Relaxed point defects in Ag2HgGeTe2Se2 (C2)

Each is one defect in a periodic cell, named by the atoms that it adds and removes. Nearby atoms may have rearranged, and its site needn't be the most stable one. Unless it was free, the lattice is the bulk crystal's, which may come from another functional.

One interstitial Ge atom (Ag12Ge7Hg6Se12Te12, charge +4), relaxed in r2SCAN+rVV10:
49
Lattice="-4.1194 9.1623 -5.5226 4.1194 9.1623 5.5226 5.2597 0 -10.9606" pbc="T T T"
Se 1.506 7.568 -14.522
Ag 2.913 12.47 -12.537
Ag 2.858 6.627 -12.309
Te 0.873 10.588 -11.925
Te 2.833 13.477 -9.96
Te 2.966 7.653 -9.824
Ag 0.953 9.721 -9.355
Se -0.795 7.754 -9.175
Se 5.756 10.701 -8.961
Se 5.971 4.799 -8.846
Ge 3.986 5.922 -8.132
Ge 3.879 11.917 -8.122
Ge 3.82 18.09 -8.026
Se 2.211 4.454 -7.511
Ag 0.265 6.175 -7.433
Se 1.947 10.811 -7.271
Ag 6.625 9.09 -7.16
Ag 0.073 12.649 -6.926
Te 4.953 13.722 -6.514
Te -2.079 10.498 -6.288
Te 4.883 7.288 -6.079
Hg 2.628 2.541 -5.488
Hg 2.63 8.835 -5.484
Hg 2.629 14.784 -5.483
Te 0.376 7.293 -4.883
Te 7.339 10.5 -4.676
Te 0.305 13.724 -4.451
Ag 5.188 12.649 -4.039
Ag -1.365 9.094 -3.797
Se 3.312 10.812 -3.697
Se 3.049 4.45 -3.456
Ag 4.996 6.168 -3.528
Ge 1.441 18.089 -2.938
Ge 1.278 5.921 -2.835
Ge 1.381 11.921 -2.843
Se -0.707 4.8 -2.119
Se -0.493 10.704 -1.998
Se 6.056 7.753 -1.791
Ag 4.312 9.725 -1.615
Te 2.299 7.652 -1.142
Te 2.435 13.476 -1.003
Hg 0.001 3.419 -0.002
Hg 0.004 8.73 -0.001
Hg 0.006 14.058 0.003
Ge -0.001 18.143 -0.002
Te 4.387 10.586 0.958
Ag 2.398 6.633 1.345
Ag 2.348 12.469 1.575
Se 3.755 7.566 3.558

One interstitial Ge atom (Ag12Ge7Hg6Se12Te12, charge +2), loosely relaxed in r2SCAN+rVV10:
49
Lattice="-4.1194 9.1623 -5.5226 4.1194 9.1623 5.5226 5.2597 0 -10.9606" pbc="T T T"
Se 1.701 7.754 -14.575
Ag 2.604 6.326 -12.654
Ag 2.53 12.332 -12.506
Te 0.745 10.356 -11.766
Hg 5.273 2.778 -10.941
Te 2.956 7.302 -10.105
Te 3.025 13.565 -10.114
Ag 1.173 9.224 -9.244
Se 5.862 10.626 -9.184
Se -1.043 7.716 -9.037
Se 5.863 4.635 -8.943
Ge 3.992 11.837 -8.375
Ge 3.952 5.825 -8.187
Ge 3.934 18.103 -8.244
Se 2.047 10.81 -7.433
Se 2.045 4.699 -7.298
Ag 0.453 6.821 -7.041
Ag 6.813 9.701 -6.98
Ag 0.255 12.766 -6.949
Hg 2.502 14.649 -6.574
Te 4.898 7.581 -6.49
Te 4.957 13.376 -6.494
Te -1.771 10.697 -6.421
Hg 2.545 8.726 -5.568
Hg 2.711 2.689 -5.371
Te 7.088 10.661 -4.458
Te 0.283 7.552 -4.426
Te 0.481 13.657 -4.357
Ag 5.21 6.436 -4.064
Ag -1.739 9.64 -3.939
Ag 5.065 12.571 -3.787
Se 3.131 10.713 -3.567
Se 3.284 4.653 -3.542
Ge 3.081 14.328 -3.362
Ge 1.346 5.809 -2.772
Ge 1.209 11.75 -2.634
Ge 1.259 18.191 -2.615
Se 6.045 7.827 -2.013
Se -0.58 4.679 -1.939
Se -0.666 10.618 -1.818
Ag 3.902 9.393 -1.529
Te 2.319 7.257 -0.813
Te 2.228 13.457 -0.83
Hg 0.007 8.536 -0.026
Hg -0.007 14.978 -0.024
Te 4.527 10.479 0.909
Ag 2.539 6.411 1.823
Ag 2.615 12.302 1.771
Se 3.499 7.847 3.721

One interstitial Ge atom (Ag12Ge7Hg6Se12Te12, charge +3, atomic moments summing to 0.7 μB), loosely relaxed in r2SCAN+rVV10:
49
Lattice="-4.1194 9.1623 -5.5226 4.1194 9.1623 5.5226 5.2597 0 -10.9606" pbc="T T T"
Se 1.514 7.521 -14.448
Ag 2.881 12.494 -12.551
Ag 2.862 6.596 -12.315
Te 0.856 10.581 -11.907
Te 2.841 13.451 -9.964
Te 2.969 7.63 -9.846
Ag 0.964 9.695 -9.354
Se -0.802 7.735 -9.176
Se 5.795 10.694 -8.957
Se 5.94 4.777 -8.893
Ge 3.964 5.893 -8.158
Ge 3.907 11.892 -8.127
Ge 3.832 18.082 -8.026
Se 2.144 4.523 -7.475
Ag 0.188 6.259 -7.308
Se 1.971 10.797 -7.282
Ag 6.778 9.18 -7.089
Ag 0.101 12.651 -6.958
Te 4.951 13.682 -6.497
Te -1.994 10.54 -6.36
Te 4.907 7.343 -6.186
Hg 2.627 2.584 -5.486
Hg 2.632 8.789 -5.483
Hg 2.63 14.783 -5.482
Te 0.355 7.347 -4.779
Te 7.257 10.54 -4.605
Te 0.308 13.685 -4.468
Ag 5.161 12.648 -4.008
Ag -1.514 9.185 -3.875
Ag 5.068 6.255 -3.654
Se 3.288 10.797 -3.681
Se 3.114 4.52 -3.492
Ge 1.43 18.081 -2.939
Ge 1.297 5.894 -2.809
Ge 1.353 11.894 -2.838
Se -0.678 4.777 -2.072
Se -0.534 10.697 -2.004
Se 6.064 7.735 -1.79
Ag 4.3 9.697 -1.609
Te 2.297 7.629 -1.121
Te 2.421 13.45 -0.999
Hg 0.002 3.245 -0.002
Hg 0.004 8.736 -0.002
Hg 0.004 14.145 0.004
Ge 0.001 18.146 -0.002
Te 4.402 10.58 0.944
Ag 2.397 6.6 1.35
Ag 2.377 12.494 1.589
Se 3.75 7.518 3.484

One interstitial Ge atom (Ag12Ge7Hg6Se12Te12, charge +1, atomic moments summing to 0.7 μB), relaxed in r2SCAN+rVV10:
49
Lattice="-4.1194 9.1623 -5.5226 4.1194 9.1623 5.5226 5.2597 0 -10.9606" pbc="T T T"
Se 1.702 7.797 -14.584
Ag 2.576 6.351 -12.667
Ag 2.521 12.311 -12.487
Te 0.729 10.353 -11.736
Te 2.949 7.267 -10.082
Te 3.045 13.574 -10.114
Ag 1.146 9.174 -9.22
Se 5.87 10.625 -9.189
Se -1.081 7.674 -9.053
Se 5.872 4.628 -8.925
Ge 4.019 11.859 -8.369
Ge 3.937 18.175 -8.274
Ge 3.957 5.809 -8.162
Se 2.071 10.8 -7.459
Se 2.031 4.685 -7.31
Ag 0.407 6.807 -7.039
Ag 6.815 9.678 -6.988
Ag 0.28 12.742 -6.96
Hg 2.437 14.637 -6.566
Te 4.913 7.561 -6.46
Te -1.74 10.714 -6.454
Te 4.977 13.387 -6.499
Hg 2.579 8.76 -5.557
Hg 2.694 2.72 -5.391
Te 7.128 10.727 -4.504
Te 0.299 7.597 -4.445
Te 0.478 13.613 -4.346
Ag 5.229 6.428 -4.014
Ag -1.741 9.684 -3.966
Ag 5.049 12.538 -3.8
Se 3.277 4.66 -3.529
Se 3.08 10.733 -3.541
Ge 3.049 14.276 -3.381
Ge 1.347 5.838 -2.783
Ge 1.137 11.747 -2.565
Ge 1.256 18.183 -2.617
Se -0.587 4.72 -1.951
Se 6.094 7.884 -2.031
Se -0.726 10.549 -1.773
Ag 3.918 9.376 -1.561
Te 2.322 7.258 -0.808
Te 2.251 13.479 -0.804
Hg 0.055 2.818 -0.025
Hg -0.001 8.512 -0.003
Hg 0.009 14.99 -0.025
Te 4.538 10.46 0.891
Ag 2.571 6.363 1.815
Ag 2.664 12.281 1.781
Se 3.486 7.834 3.708

Se in place of one Ag atom (Ag11Ge6Hg6Se13Te12, charge +1), relaxed in r2SCAN+rVV10:
48
Lattice="-4.1194 9.1623 -5.5226 4.1194 9.1623 5.5226 5.2597 0 -10.9606" pbc="T T T"
Se 1.461 7.574 -14.659
Ag 2.702 6.58 -12.577
Ag 2.962 12.514 -12.551
Te 0.837 10.557 -11.99
Hg 4.951 2.977 -11.001
Te 3.014 7.512 -10.015
Te 2.955 13.549 -10.019
Ag 0.993 9.539 -9.479
Se 5.877 10.742 -9.088
Se 5.878 4.599 -8.988
Se -0.835 7.682 -8.996
Ge 3.989 5.83 -8.222
Ge 3.998 11.916 -8.236
Ge 3.799 18.119 -8.194
Se 2.062 4.692 -7.401
Se 2.16 10.632 -7.428
Ag 6.714 9.399 -7.066
Ag 0.21 6.569 -6.897
Ag 0.193 12.262 -6.871
Te 4.979 13.623 -6.462
Te -2.133 10.566 -6.387
Te 5.007 7.309 -6.316
Hg 2.664 2.682 -5.55
Hg 2.736 8.671 -5.465
Hg 2.709 14.891 -5.473
Te 7.023 10.512 -4.577
Te 0.452 13.593 -4.52
Te 0.472 7.518 -4.385
Se -2.298 9.414 -3.99
Ag 5.229 12.633 -3.925
Ag 5.051 6.27 -3.747
Se 3.354 10.762 -3.61
Se 3.249 4.395 -3.358
Ge 1.482 11.922 -2.776
Ge 1.314 17.97 -2.797
Ge 1.431 5.782 -2.714
Se -0.439 10.724 -2.081
Se -0.627 4.77 -2.021
Se 6.106 7.697 -1.841
Ag 4.162 9.504 -1.515
Te 2.424 13.574 -0.964
Te 2.332 7.417 -0.865
Hg -0.094 14.525 -0.416
Hg 0.007 8.773 -0.123
Te 4.51 10.552 0.993
Ag 2.569 6.371 1.635
Ag 2.531 12.533 1.556
Se 3.54 7.693 3.63

Se in place of one Ge atom (Ag12Ge5Hg6Se13Te12, charge +2), relaxed in r2SCAN+rVV10:
48
Lattice="-4.1194 9.1623 -5.5226 4.1194 9.1623 5.5226 5.2597 0 -10.9606" pbc="T T T"
Se 1.714 7.661 -14.528
Ag 2.789 6.466 -12.475
Ag 2.81 12.57 -12.538
Te 0.819 10.546 -11.972
Hg 5.11 8.762 -11.023
Hg 5.178 14.889 -10.903
Te 2.788 7.608 -10.019
Te 2.917 13.534 -9.991
Ag 0.947 9.643 -9.429
Se 5.974 4.583 -9.066
Se -0.891 7.73 -9.093
Se 5.814 10.686 -9.062
Se 3.947 5.718 -8.233
Ge 3.95 11.896 -8.217
Ge 3.939 18.016 -8.22
Se 1.915 4.601 -7.369
Se 2.099 10.662 -7.375
Ag -0.081 6.358 -7.083
Ag 0.111 12.365 -7.103
Ag 6.949 9.608 -7.023
Te 5.094 7.569 -6.436
Te -1.864 10.481 -6.415
Te 4.978 13.532 -6.437
Hg 2.726 14.899 -5.535
Hg 2.647 2.668 -5.42
Hg 2.782 8.718 -5.401
Te 0.448 7.451 -4.608
Te 0.438 13.545 -4.628
Te 7.048 10.523 -4.482
Ag 5.084 6.461 -3.965
Ag -1.54 9.346 -3.936
Ag 5.095 12.564 -3.886
Se 3.243 4.637 -3.492
Se 3.227 10.742 -3.529
Ge 1.308 5.821 -2.733
Ge 1.318 11.929 -2.747
Ge 1.311 18.048 -2.746
Se -0.623 4.641 -1.96
Se -0.596 10.747 -1.971
Se 6.167 7.656 -1.914
Ag 4.162 9.342 -1.562
Te 2.169 7.464 -0.871
Te 2.203 13.546 -0.869
Hg -0.03 2.648 -0.046
Te 4.484 10.48 0.919
Ag 2.712 6.348 1.582
Ag 2.549 12.399 1.619
Se 3.529 7.709 3.602

Se in place of one Ge atom (Ag12Ge5Hg6Se13Te12, charge +1, atomic moments summing to 0.7 μB), relaxed in r2SCAN+rVV10:
48
Lattice="-4.1194 9.1623 -5.5226 4.1194 9.1623 5.5226 5.2597 0 -10.9606" pbc="T T T"
Se 1.711 7.664 -14.552
Ag 2.766 6.516 -12.478
Ag 2.818 12.56 -12.524
Te 0.812 10.552 -11.968
Hg 5.242 2.676 -10.97
Hg 5.118 8.719 -11.004
Hg 5.159 14.871 -10.929
Te 2.818 7.541 -9.977
Te 2.9 13.54 -9.984
Ag 0.957 9.631 -9.432
Se 6.063 4.588 -9.093
Se -0.896 7.73 -9.092
Se 5.806 10.691 -9.07
Se 3.948 5.627 -8.23
Ge 3.947 11.9 -8.217
Ge 3.941 18.024 -8.222
Se 2.097 10.67 -7.375
Se 1.83 4.602 -7.339
Ag -0.118 6.39 -7.053
Ag 0.114 12.399 -7.123
Ag 6.935 9.604 -7.03
Te 5.068 7.518 -6.477
Te -1.863 10.505 -6.432
Te 4.989 13.537 -6.443
Hg 2.637 2.686 -5.464
Hg 2.731 14.876 -5.508
Hg 2.775 8.697 -5.422
Te 0.436 7.451 -4.584
Te 0.44 13.521 -4.624
Te 7.062 10.531 -4.49
Ag 5.105 6.518 -3.962
Ag -1.544 9.374 -3.963
Ag 5.099 12.552 -3.899
Se 3.247 4.654 -3.526
Se 3.227 10.717 -3.526
Ge 1.31 5.798 -2.734
Ge 1.317 11.902 -2.744
Ge 1.315 18.056 -2.742
Se -0.593 10.717 -1.966
Se -0.626 4.657 -1.94
Se 6.173 7.663 -1.892
Ag 4.17 9.376 -1.524
Te 2.187 7.46 -0.895
Te 2.193 13.53 -0.871
Te 4.486 10.504 0.948
Ag 2.749 6.38 1.559
Ag 2.535 12.426 1.631
Se 3.533 7.716 3.601

Te in place of one Ag atom (Ag11Ge6Hg6Se12Te13, charge +3), relaxed in r2SCAN+rVV10:
48
Lattice="-4.1194 9.1623 -5.5226 4.1194 9.1623 5.5226 5.2597 0 -10.9606" pbc="T T T"
Ag 2.929 12.473 -12.717
Ag 2.616 6.552 -12.574
Te 0.938 10.414 -12.149
Hg 5.43 8.681 -10.663
Te 2.857 13.482 -10.141
Te 2.981 7.528 -10.027
Ag 1.032 9.578 -9.547
Se 5.481 16.395 -9.217
Se -0.853 7.779 -9.074
Se 5.856 4.694 -9.028
Se 5.881 10.79 -8.973
Ge 3.964 12.012 -8.283
Ge 3.859 17.961 -8.331
Ge 3.943 5.855 -8.211
Se 2.017 10.848 -7.511
Se 2.04 4.671 -7.367
Ag 0.019 6.376 -7.098
Ag 0.041 12.612 -7.052
Ag 6.574 9.321 -6.972
Te 4.915 13.635 -6.387
Te -1.765 10.455 -6.304
Te 4.839 7.319 -6.218
Hg 2.701 2.548 -5.722
Hg 2.783 9.077 -5.63
Hg 2.633 14.984 -5.516
Te 0.409 7.471 -4.59
Te 7.167 10.525 -4.599
Te 0.376 13.675 -4.552
Ag 5.344 12.561 -3.912
Ag 5.023 6.148 -3.665
Se 3.375 10.802 -3.61
Se 2.978 4.537 -3.538
Te -1.754 8.918 -3.29
Ge 1.499 12.025 -2.876
Ge 1.349 18.062 -2.708
Ge 1.23 5.825 -2.588
Se 6.086 7.718 -1.909
Se -0.693 4.682 -1.838
Se -0.277 10.79 -1.841
Ag 4.252 9.595 -1.513
Te 2.35 7.506 -0.924
Te 2.307 13.532 -0.902
Hg -0.237 14.555 -0.57
Hg 0.098 2.706 0.018
Te 4.567 10.586 1.008
Ag 2.5 6.523 1.615
Ag 2.594 12.509 1.648
Se 3.525 7.766 3.628

Te in place of one Ag atom (Ag11Ge6Hg6Se12Te13, charge +1), loosely relaxed in r2SCAN+rVV10:
48
Lattice="-4.1194 9.1623 -5.5226 4.1194 9.1623 5.5226 5.2597 0 -10.9606" pbc="T T T"
Se 1.449 7.573 -14.644
Ag 2.706 6.579 -12.586
Ag 2.926 12.568 -12.546
Te 0.82 10.572 -11.964
Hg 4.797 2.972 -10.984
Te 3.006 7.492 -10.016
Te 2.957 13.543 -9.991
Ag 0.993 9.525 -9.474
Se 5.91 10.752 -9.083
Se 5.839 4.587 -9.004
Se -0.841 7.668 -9.021
Ge 3.974 5.829 -8.204
Ge 4.014 11.898 -8.225
Ge 3.807 18.103 -8.152
Se 2.046 4.707 -7.373
Se 2.182 10.601 -7.431
Ag 6.792 9.42 -7.076
Ag 0.216 6.623 -6.897
Ag 0.21 12.209 -6.898
Te -2.232 10.716 -6.625
Te 4.992 13.597 -6.45
Te 5.021 7.348 -6.346
Hg 2.66 2.705 -5.506
Hg 2.718 8.636 -5.469
Hg 2.719 14.845 -5.464
Te 6.94 10.454 -4.532
Te 0.445 13.547 -4.545
Te 0.478 7.471 -4.349
Te -2.218 9.607 -4.021
Ag 5.219 12.644 -3.894
Ag 5.099 6.345 -3.783
Se 3.333 10.76 -3.636
Se 3.328 4.431 -3.379
Ge 1.297 17.968 -2.871
Ge 1.487 11.927 -2.766
Ge 1.461 5.727 -2.705
Se -0.632 4.76 -2.016
Se -0.402 10.776 -1.917
Se 6.112 7.682 -1.803
Ag 4.115 9.456 -1.575
Te 2.42 13.611 -0.979
Te 2.35 7.366 -0.849
Hg -0.096 14.518 -0.377
Hg 0.06 8.696 -0.014
Te 4.484 10.535 0.904
Ag 2.563 12.556 1.529
Ag 2.582 6.306 1.655
Se 3.557 7.678 3.61

Te in place of one Ag atom (Ag11Ge6Hg6Se12Te13, charge +2, atomic moments summing to 0.7 μB), loosely relaxed in r2SCAN+rVV10:
48
Lattice="-4.1194 9.1623 -5.5226 4.1194 9.1623 5.5226 5.2597 0 -10.9606" pbc="T T T"
Ag 2.922 12.499 -12.725
Ag 2.784 6.521 -12.488
Te 0.95 10.438 -12.105
Hg 5.438 8.59 -10.538
Te 2.905 13.507 -10.145
Te 2.959 7.501 -9.927
Ag 0.977 9.573 -9.522
Se -0.889 7.73 -9.155
Se 5.797 4.628 -9.056
Se 5.509 16.434 -9.118
Se 5.895 10.783 -8.972
Ge 3.967 12.002 -8.284
Ge 3.879 17.97 -8.284
Ge 3.936 5.821 -8.168
Se 1.978 10.898 -7.527
Se 2.018 4.673 -7.323
Ag 0.039 6.448 -7.119
Ag -0.267 12.422 -7.039
Ag 6.605 9.375 -6.934
Te 4.983 13.594 -6.409
Te -1.805 10.247 -6.348
Te 4.841 7.36 -6.242
Hg 2.738 9.093 -5.705
Hg 2.78 2.64 -5.569
Hg 2.686 14.898 -5.581
Te 0.389 13.639 -4.658
Te 0.364 7.529 -4.577
Te 7.153 10.538 -4.543
Ag 5.313 12.581 -3.881
Ag 5.173 6.264 -3.711
Se 3.089 4.644 -3.558
Se 3.332 10.826 -3.639
Te -1.66 8.932 -3.023
Ge 1.474 12.07 -2.881
Ge 1.313 18.055 -2.829
Ge 1.231 5.827 -2.674
Se -0.637 4.617 -1.883
Se 6.104 7.748 -1.84
Se -0.219 10.873 -1.697
Ag 4.161 9.552 -1.576
Te 2.3 7.494 -0.955
Te 2.274 13.627 -0.936
Hg -0.232 14.76 -0.516
Hg 0.13 2.57 -0.026
Te 4.559 10.599 0.909
Ag 2.495 6.366 1.531
Ag 2.592 12.521 1.561
Se 3.456 7.775 3.462

Te in place of one Ge atom (Ag12Ge5Hg6Se12Te13, charge +2), relaxed in r2SCAN+rVV10:
48
Lattice="-4.1194 9.1623 -5.5226 4.1194 9.1623 5.5226 5.2597 0 -10.9606" pbc="T T T"
Se 1.713 7.645 -14.584
Ag 2.774 6.491 -12.512
Ag 2.832 12.599 -12.535
Te 0.851 10.516 -12.007
Hg 5.168 8.772 -11.039
Hg 5.167 14.831 -10.926
Te 2.766 7.677 -10.085
Te 2.901 13.523 -9.987
Ag 0.859 9.69 -9.428
Se 6.035 4.53 -9.132
Se -0.891 7.698 -9.1
Se 5.82 10.686 -9.065
Te 3.944 5.769 -8.226
Ge 3.947 11.877 -8.222
Ge 3.944 17.966 -8.223
Se 2.074 10.685 -7.378
Se 1.852 4.536 -7.31
Ag -0.078 6.381 -7.054
Ag 0.094 12.427 -7.093
Ag 7.034 9.676 -7.019
Te 4.995 13.518 -6.453
Te 5.119 7.665 -6.36
Te -1.853 10.474 -6.448
Hg 2.732 14.832 -5.517
Hg 2.717 8.757 -5.406
Hg 2.7 2.564 -5.343
Te 0.424 7.453 -4.583
Te 0.427 13.545 -4.603
Te 7.032 10.509 -4.441
Ag -1.569 9.382 -3.954
Ag 5.108 6.488 -3.929
Ag 5.059 12.594 -3.902
Se 3.249 4.647 -3.532
Se 3.229 10.739 -3.515
Ge 1.314 5.805 -2.738
Ge 1.316 11.918 -2.742
Ge 1.316 18.001 -2.743
Se -0.603 10.743 -1.977
Se -0.62 4.651 -1.938
Se 6.178 7.643 -1.86
Ag 4.202 9.382 -1.538
Te 2.203 7.462 -0.9
Te 2.208 13.536 -0.873
Hg -0.075 2.556 -0.136
Te 4.48 10.471 0.961
Ag 2.7 6.384 1.565
Ag 2.547 12.427 1.627
Se 3.527 7.692 3.615

Te in place of one Ge atom (Ag12Ge5Hg6Se12Te13, charge +1, atomic moments summing to 0.7 μB), relaxed in r2SCAN+rVV10:
48
Lattice="-4.1194 9.1623 -5.5226 4.1194 9.1623 5.5226 5.2597 0 -10.9606" pbc="T T T"
Se 1.693 7.676 -14.591
Ag 2.765 6.544 -12.533
Ag 2.821 12.579 -12.526
Te 0.818 10.561 -11.964
Hg 5.16 8.706 -10.998
Hg 5.123 14.836 -10.95
Te 2.827 7.526 -10.007
Te 2.873 13.531 -9.975
Ag 0.938 9.626 -9.426
Se 6.246 4.543 -9.198
Se -0.905 7.718 -9.102
Se 5.806 10.682 -9.071
Te 3.943 5.51 -8.228
Ge 3.945 11.886 -8.221
Ge 3.945 18.039 -8.221
Se 2.084 10.681 -7.373
Se 1.644 4.546 -7.242
Ag 0.105 12.444 -7.127
Ag -0.193 6.452 -7.004
Ag 6.95 9.626 -7.018
Te -1.832 10.493 -6.452
Te 5.016 13.53 -6.466
Te 5.061 7.521 -6.442
Hg 2.766 14.837 -5.492
Hg 2.634 2.625 -5.43
Hg 2.731 8.707 -5.447
Te 0.416 7.478 -4.551
Te 0.462 13.524 -4.621
Te 7.07 10.56 -4.479
Ag -1.577 9.415 -3.953
Ag 5.121 6.545 -3.912
Ag 5.074 12.58 -3.914
Se 3.245 4.659 -3.556
Se 3.225 10.715 -3.534
Ge 1.315 5.794 -2.74
Ge 1.315 11.888 -2.742
Ge 1.315 18.044 -2.741
Se -0.594 10.713 -1.95
Se -0.615 4.661 -1.925
Se 6.197 7.675 -1.855
Ag 4.209 9.415 -1.533
Te 2.217 7.478 -0.929
Te 2.168 13.522 -0.861
Hg -0.005 2.625 -0.051
Te 4.46 10.491 0.969
Ag 2.819 6.452 1.525
Ag 2.53 12.443 1.647
Se 3.535 7.718 3.62

Ag in place of one Se atom (Ag13Ge6Hg6Se11Te12, charge +1), relaxed in r2SCAN+rVV10:
48
Lattice="-4.1194 9.1623 -5.5226 4.1194 9.1623 5.5226 5.2597 0 -10.9606" pbc="T T T"
Se 1.705 7.695 -14.5
Ag 2.553 6.445 -12.4
Te 0.76 10.74 -12.1
Ag 3.115 12.285 -12.071
Hg 5.086 2.37 -11.168
Hg 4.996 8.846 -10.857
Hg 5.262 14.879 -10.899
Ag 5.643 5.238 -10.346
Te 2.84 7.454 -9.881
Te 2.932 13.737 -9.864
Ag 0.986 9.688 -9.621
Se -0.873 7.804 -9.119
Se 5.81 10.827 -9.078
Ge 4.128 5.615 -8.362
Ge 3.933 11.975 -8.169
Ge 3.924 18.086 -8.235
Se 2.083 10.649 -7.474
Se 2.072 4.727 -7.428
Ag 0.129 6.474 -7.167
Ag 6.796 9.422 -7.153
Ag 0.191 12.424 -7.244
Te 4.964 7.365 -6.523
Te -1.836 10.576 -6.486
Te 4.91 13.505 -6.266
Hg 2.554 2.792 -5.579
Hg 2.743 8.694 -5.521
Hg 2.653 14.935 -5.426
Te 0.388 7.468 -4.609
Te 6.957 10.45 -4.578
Te 0.413 13.386 -4.649
Ag -1.618 9.378 -4.059
Ag 5.035 6.661 -3.901
Ag 5.118 12.434 -3.724
Se 3.238 4.721 -3.551
Se 3.228 10.613 -3.447
Ge 1.329 5.871 -2.764
Ge 1.32 18.091 -2.778
Ge 1.379 11.899 -2.706
Se -0.518 10.61 -2.052
Se -0.597 4.706 -1.915
Se 6.174 7.718 -1.843
Ag 4.082 9.277 -1.394
Te 2.283 13.641 -0.952
Te 2.067 7.351 -0.684
Te 4.479 10.591 0.96
Ag 2.524 12.554 1.558
Ag 2.86 6.184 1.694
Se 3.573 7.728 3.616

Ag in place of one Se atom (Ag13Ge6Hg6Se11Te12, charge -1), relaxed in r2SCAN+rVV10:
48
Lattice="-4.1194 9.1623 -5.5226 4.1194 9.1623 5.5226 5.2597 0 -10.9606" pbc="T T T"
Se 1.599 7.64 -14.414
Ag 2.705 6.264 -12.46
Te 0.802 10.744 -12.02
Hg 5.128 8.948 -11.068
Hg 5.209 15.035 -11.011
Ag 5.581 5.129 -10.299
Te 2.975 13.482 -10.349
Te 3.011 7.461 -9.996
Ag 1.008 9.474 -9.582
Se -0.896 7.625 -9.263
Se 5.866 10.747 -9.012
Ge 3.945 11.991 -8.353
Ge 4.112 5.764 -8.136
Ag 6.095 3.909 -7.742
Se 2.031 10.797 -7.575
Se 1.968 4.769 -7.486
Ag -0.25 12.235 -7.153
Ag 0.098 6.581 -7.107
Ag 6.716 9.427 -6.938
Te -1.53 9.937 -6.414
Te 4.875 13.449 -6.381
Te 4.774 7.545 -6.28
Hg 2.609 14.929 -5.729
Hg 2.562 2.89 -5.593
Hg 2.551 9.005 -5.542
Te 0.465 13.394 -4.72
Te 7.418 10.674 -4.627
Te 0.369 7.527 -4.531
Ag 5.387 6.297 -3.909
Ag 5.268 12.277 -3.822
Ag -1.618 9.245 -3.565
Se 3.252 4.704 -3.505
Se 3.226 10.659 -3.361
Ge 1.355 17.98 -2.87
Ge 1.329 5.875 -2.737
Ge 7.994 9.041 -2.736
Ge 1.35 11.959 -2.695
Se -0.485 4.599 -1.908
Se 6.087 7.815 -1.94
Se -0.643 10.93 -1.872
Ag 3.923 9.273 -1.271
Te 2.268 13.688 -0.93
Te 2.105 7.228 -0.591
Hg 1.064 2.5 0.832
Te 4.52 10.629 1.011
Ag 2.437 12.603 1.569
Ag 2.648 5.852 1.896
Se 3.491 7.725 3.478

Ag in place of one Se atom (Ag13Ge6Hg6Se11Te12, charge -3), loosely relaxed in r2SCAN+rVV10:
48
Lattice="-4.1194 9.1623 -5.5226 4.1194 9.1623 5.5226 5.2597 0 -10.9606" pbc="T T T"
Se 1.675 7.52 -14.281
Ag 2.829 5.988 -12.298
Te 0.826 10.73 -12.041
Te 2.93 13.63 -10.927
Ag 5.086 5.254 -10.381
Te 3.119 7.522 -10.014
Ag 1.136 9.567 -9.577
Se -0.839 7.746 -9.209
Se 5.891 10.719 -8.824
Ge 3.879 12.171 -8.453
Ge 3.914 18.099 -8.219
Ge 4.022 5.857 -7.952
Ag 5.897 4.061 -7.835
Se 1.993 10.85 -7.517
Se 1.873 4.803 -7.4
Ag -0.216 12.281 -7.102
Ag 0.054 6.662 -7.042
Ag 6.893 9.289 -6.88
Te -1.633 10.005 -6.394
Te 4.61 7.759 -6.193
Te 4.941 13.321 -6.188
Hg 2.616 2.899 -5.578
Hg 2.202 8.993 -5.627
Hg 2.817 14.936 -5.561
Te 0.522 13.472 -4.69
Te 7.521 10.598 -4.585
Te 0.2 7.448 -4.408
Ag 5.528 6.273 -4.037
Ag 5.384 12.137 -3.676
Ag -1.757 9.403 -3.609
Se 3.318 4.713 -3.514
Se 3.188 10.629 -3.418
Ge 1.299 18.007 -2.882
Ge 1.34 5.79 -2.746
Ge 1.352 11.951 -2.708
Se -0.399 4.353 -1.996
Se 6.141 7.671 -1.936
Se -0.586 10.881 -1.843
Ag 3.998 9.212 -1.397
Te 2.282 13.689 -0.962
Te 2.155 7.188 -0.654
Hg 0.003 15.095 0.002
Hg 0.094 9.062 0.079
Hg 1.172 2.825 0.754
Te 4.547 10.595 0.901
Ag 2.386 12.491 1.462
Ag 2.398 5.69 1.733
Se 3.509 7.578 3.315

Ag in place of one Te atom (Ag13Ge6Hg6Se12Te11, charge +1), loosely relaxed in r2SCAN+rVV10:
48
Lattice="-4.1194 9.1623 -5.5226 4.1194 9.1623 5.5226 5.2597 0 -10.9606" pbc="T T T"
Se 1.709 7.765 -14.528
Ge -0.072 9.062 -13.542
Ag 2.682 6.256 -12.732
Ag 2.76 12.57 -12.609
Ag 0.921 10.586 -11.757
Hg 5.141 2.578 -11.027
Hg 5.224 8.868 -10.923
Hg 5.154 14.984 -10.879
Te 2.951 7.373 -10.209
Te 2.889 13.501 -10.081
Se -0.902 7.729 -9.157
Ag 1.175 9.252 -9.226
Se 5.881 10.785 -9.054
Se 5.684 4.56 -8.999
Ge 3.861 5.879 -8.198
Ge 3.977 11.956 -8.232
Se 2.028 4.618 -7.387
Se 2.068 10.785 -7.425
Ag 0.038 6.387 -7.157
Ag 6.875 9.415 -7.109
Ag 0.086 12.499 -7.04
Te -1.865 10.547 -6.453
Te 4.882 7.509 -6.434
Te 4.887 13.539 -6.37
Hg 2.588 14.922 -5.576
Hg 2.669 8.883 -5.386
Hg 2.774 2.804 -5.335
Te 0.382 7.437 -4.628
Te 0.356 13.58 -4.567
Te 7.073 10.389 -4.513
Ag -1.509 9.395 -3.999
Ag 5.224 6.472 -3.937
Ag 5.282 12.432 -3.884
Se 3.275 4.734 -3.467
Se 3.209 10.779 -3.468
Ge 1.33 18.072 -2.756
Ge 1.28 5.852 -2.732
Ge 1.283 11.973 -2.717
Se -0.577 4.573 -1.989
Se -0.65 10.741 -1.967
Se 6.254 7.705 -1.934
Ag 4.151 9.271 -1.574
Te 2.179 13.66 -0.908
Te 2.203 7.411 -0.839
Te 4.59 10.491 0.85
Ag 2.681 12.438 1.466
Ag 2.437 6.231 1.65
Se 3.555 7.686 3.509
